Relaxed structures: P63/mmc NbSe2(0001) on Immm LiC(011)

8 cells of NbSe2(0001) on 7 of LiC(011), with [11-20] along [01-1]; the film is strained by +4.4% and +3.6% in the plane and −2.6% along its normal. The learned potential PET-MAD placed the film on the substrate, for up to three pairs of terminations. DFT then relaxed up to 6 Å on each side of the interface, with the rest of the substrate held and the rest of the film rigid, and the same atoms of each slab alone.

The interface (84 C, 84 Li, 16 Nb and 32 Se atoms), relaxed in r2SCAN+rVV10:
216
Lattice="0 7.1802 0 -12.5362 -3.5901 0 0 0 44.8" pbc="T T F"
Li -8.955 -2.339 6.63
Li -10.746 1.251 6.63
Li -7.164 1.251 6.63
Li -3.582 1.251 6.63
Li -0.001 1.251 6.63
Li -5.373 4.841 6.63
Li -1.792 4.841 6.63
C -8.956 -0.249 7.009
C -5.374 -0.249 7.009
C -1.792 -0.249 7.009
C -10.747 3.341 7.009
C -7.165 3.341 7.009
C -3.583 3.341 7.009
C -0.001 3.341 7.009
C -10.744 -2.957 7.892
C -8.954 0.633 7.892
C -5.372 0.633 7.892
C -1.79 0.633 7.892
C -7.163 4.223 7.892
C -3.581 4.223 7.892
C 0.001 4.223 7.892
Li -10.742 -0.825 8.371
Li -7.16 -0.825 8.371
Li -3.579 -0.825 8.371
Li -12.533 2.765 8.371
Li -8.951 2.765 8.371
Li -5.369 2.765 8.371
Li -1.788 2.765 8.371
Li -10.747 -2.72 10.083
Li -8.956 0.87 10.083
Li -5.374 0.87 10.083
Li -1.793 0.87 10.083
Li -7.165 4.46 10.083
Li -3.584 4.46 10.083
Li -0.002 4.46 10.083
C -10.749 -0.571 10.562
C -7.167 -0.571 10.562
C -3.586 -0.571 10.562
C -8.958 3.019 10.562
C -5.377 3.019 10.562
C -1.795 3.019 10.562
C -0.004 6.609 10.562
C -10.745 0.268 11.486
C -7.164 0.268 11.486
C -3.582 0.268 11.486
C 0 0.268 11.486
C -8.954 3.858 11.486
C -5.373 3.858 11.486
C -1.791 3.858 11.486
Li -8.954 -1.183 11.953
Li -5.373 -1.183 11.953
Li -10.745 2.406 11.953
Li -7.164 2.406 11.953
Li -3.582 2.406 11.953
Li 0 2.407 11.953
Li -1.791 5.997 11.953
Li -10.745 0.515 13.661
Li -7.164 0.515 13.661
Li -3.582 0.515 13.661
Li 0 0.515 13.661
Li -8.954 4.105 13.661
Li -5.373 4.105 13.661
Li -1.791 4.105 13.661
C -8.954 -0.936 14.128
C -5.373 -0.936 14.128
C -10.745 2.654 14.128
C -7.164 2.654 14.128
C -3.582 2.654 14.128
C 0 2.654 14.128
C -1.791 6.244 14.128
C -8.954 -0.098 15.057
C -5.373 -0.098 15.057
C -1.791 -0.098 15.057
C -10.745 3.493 15.057
C -7.164 3.493 15.057
C -3.582 3.493 15.057
C 0 3.493 15.057
Li -10.745 -1.549 15.524
Li -7.164 -1.549 15.524
Li -8.954 2.041 15.524
Li -5.373 2.041 15.524
Li -1.791 2.041 15.524
Li -3.582 5.632 15.524
Li 0 5.631 15.524
Li -8.954 0.149 17.233
Li -5.373 0.15 17.233
Li -1.791 0.149 17.233
Li -10.745 3.74 17.233
Li -7.164 3.74 17.233
Li -3.582 3.74 17.233
Li 0 3.74 17.233
C -10.745 -1.302 17.7
C -7.164 -1.302 17.7
C -8.954 2.288 17.7
C -5.373 2.288 17.7
C -1.791 2.288 17.7
C -3.582 5.879 17.7
C 0 5.878 17.7
C -10.745 -0.463 18.629
C -7.164 -0.463 18.629
C -3.582 -0.463 18.629
C -8.954 3.127 18.629
C -5.373 3.127 18.629
C -1.791 3.127 18.629
C 0 6.717 18.629
Li -8.954 -1.914 19.096
Li -10.745 1.676 19.096
Li -7.164 1.676 19.096
Li -3.582 1.676 19.096
Li 0 1.676 19.096
Li -5.373 5.266 19.096
Li -1.791 5.266 19.096
Li -10.745 -0.216 20.804
Li -7.164 -0.216 20.804
Li -3.582 -0.216 20.804
Li -8.954 3.374 20.804
Li -5.373 3.374 20.804
Li -1.791 3.374 20.804
Li 0 6.965 20.804
C -8.954 -1.667 21.271
C -10.745 1.923 21.271
C -7.164 1.923 21.271
C -3.582 1.923 21.271
C 0 1.923 21.271
C -5.373 5.513 21.271
C -1.791 5.513 21.271
C -8.957 -0.826 22.195
C -5.372 -0.827 22.197
C -10.743 2.764 22.195
C -7.162 2.762 22.198
C -3.582 2.763 22.196
C -0.001 2.761 22.198
C -1.791 6.354 22.196
Li -10.745 -2.281 22.668
Li -12.535 1.313 22.672
Li -8.954 1.31 22.67
Li -5.371 1.312 22.674
Li -1.792 1.314 22.674
Li -7.164 4.904 22.672
Li -3.581 4.897 22.666
Li -8.963 -0.58 24.369
Li -5.378 -0.57 24.371
Li -10.736 3.009 24.369
Li -7.152 3.018 24.374
Li -3.582 3.002 24.371
Li -0.008 3.017 24.375
Li -1.783 6.61 24.372
C -10.74 -2.074 24.856
C -7.164 -2.045 24.861
C -12.531 1.541 24.859
C -8.959 1.517 24.861
C -5.368 1.535 24.863
C -1.796 1.538 24.869
C -3.58 5.094 24.853
C -10.77 -1.147 25.695
C -7.177 -1.112 25.695
C -12.522 2.477 25.691
C -8.928 2.452 25.691
C -5.368 2.458 25.708
C -1.792 2.462 25.714
C -3.58 6.037 25.674
Li -10.745 0.916 26.148
Li -3.583 0.922 26.147
Li -7.151 0.958 26.191
Li -0.01 0.951 26.192
Li -8.952 4.515 26.151
Li -5.385 4.519 26.17
Li -1.773 4.529 26.173
Se -9.815 -0.208 28.894
Se -3.559 -0.193 28.897
Se -6.724 1.559 28.944
Se -0.411 1.563 28.94
Se -9.845 3.383 28.878
Se -3.567 3.37 28.884
Se -0.472 5.149 28.924
Se -6.689 5.155 28.916
Nb -8.816 -2.037 30.518
Nb -11.882 -0.18 30.534
Nb -5.603 -0.249 30.539
Nb -8.866 1.601 30.54
Nb -2.569 1.58 30.534
Nb -11.875 3.323 30.54
Nb -5.618 3.392 30.541
Nb -2.59 5.165 30.535
Se -6.707 1.573 32.117
Se -0.417 1.577 32.114
Se -6.711 5.169 32.14
Se -0.466 5.164 32.142
Se -9.815 -0.224 32.157
Se -3.551 -0.202 32.178
Se -9.831 3.393 32.178
Se -3.561 3.371 32.17
Se -10.87 -2.038 35.163
Se -7.736 -0.243 35.163
Se -1.468 -0.243 35.163
Se -10.87 1.552 35.163
Se -4.602 1.552 35.163
Se -7.736 3.347 35.163
Se -1.468 3.347 35.163
Se -4.602 5.142 35.163
Nb -8.783 -2.04 36.76
Nb -11.917 -0.245 36.76
Nb -5.649 -0.245 36.76
Nb -8.783 1.55 36.76
Nb -2.515 1.55 36.76
Nb -11.917 3.345 36.76
Nb -5.649 3.345 36.76
Nb -2.515 5.14 36.76
Se -10.871 -2.041 38.378
Se -7.737 -0.246 38.378
Se -1.469 -0.246 38.378
Se -10.871 1.549 38.378
Se -4.603 1.549 38.378
Se -7.737 3.344 38.378
Se -1.469 3.344 38.378
Se -4.603 5.139 38.378

The strained slab of P63/mmc NbSe2(0001) alone (16 Nb and 32 Se atoms), relaxed in r2SCAN+rVV10:
48
Lattice="0 7.1802 0 -12.5362 -3.5901 0 0 0 22.4" pbc="T T F"
Se -9.832 -0.215 6.426
Se -3.564 -0.217 6.428
Se -6.697 1.58 6.428
Se -0.432 1.579 6.429
Se -9.829 3.373 6.431
Se -3.561 3.375 6.428
Se -6.697 5.168 6.433
Se -0.427 5.169 6.432
Nb -8.798 -2.009 8.059
Nb -11.922 -0.225 8.059
Nb -5.659 -0.215 8.059
Nb -8.791 1.569 8.059
Nb -2.528 1.574 8.059
Nb -11.926 3.377 8.059
Nb -5.653 3.367 8.058
Nb -2.526 5.167 8.058
Se -9.826 -0.215 9.675
Se -3.558 -0.217 9.672
Se -6.692 1.581 9.672
Se -0.426 1.58 9.672
Se -9.824 3.373 9.669
Se -3.555 3.376 9.672
Se -6.692 5.168 9.668
Se -0.421 5.169 9.668
Se -10.896 -2.002 12.645
Se -7.762 -0.207 12.645
Se -1.494 -0.207 12.645
Se -10.896 1.588 12.645
Se -4.628 1.588 12.645
Se -7.762 3.383 12.645
Se -1.494 3.383 12.645
Se -4.628 5.178 12.645
Nb -8.809 -2.004 14.242
Nb -11.943 -0.209 14.242
Nb -5.675 -0.209 14.242
Nb -8.809 1.586 14.242
Nb -2.541 1.586 14.242
Nb -11.943 3.381 14.242
Nb -5.675 3.381 14.242
Nb -2.541 5.176 14.242
Se -10.897 -2.005 15.86
Se -7.763 -0.21 15.86
Se -1.495 -0.21 15.86
Se -10.897 1.585 15.86
Se -4.629 1.585 15.86
Se -7.763 3.38 15.86
Se -1.495 3.38 15.86
Se -4.629 5.175 15.86
